Relaxed surfaces of NaSiP (P63mc)

Miller indices refer to the conventional cell with roughly a = 3.6 Å, c = 10.5 Å. A slab's termination, or an adsorbate's site, needn't be the most stable one. Unless it was free, the lattice is the bulk crystal's, which may come from another functional.

A (0001) slab (4 Na, 4 P and 4 Si atoms), relaxed in r2SCAN+rVV10 with the first 2 atoms held:
12
Lattice="3.5283 0 0 0 6.1111 0 0 0 26.143" pbc="T T F"
Na 1.764 1.019 13.071
Na 0 4.074 13.071
Na 1.764 5.147 7.769
Si 1.764 3.04 9.764
Si 0 0.01 9.874
P 0 2.055 10.895
P 1.764 5.074 10.934
Si 1.764 3.088 15.413
Si 0 6.081 15.44
P 1.764 1.026 16.478
P 0 4.072 16.549
Na 0 1.99 18.389

A (0001) slab (2 Na, 2 P and 2 Si atoms), relaxed in r2SCAN+rVV10 with the first 3 atoms held:
6
Lattice="3.5283 0 0 -1.7641 3.0556 0 0 0 23.9335" pbc="T T F"
Si 0 0 9.761
P 0 2.037 10.862
Na 1.764 1.019 13.071
Na 0 2.037 7.419
Si 0 0 15.269
P 1.764 1.019 16.273
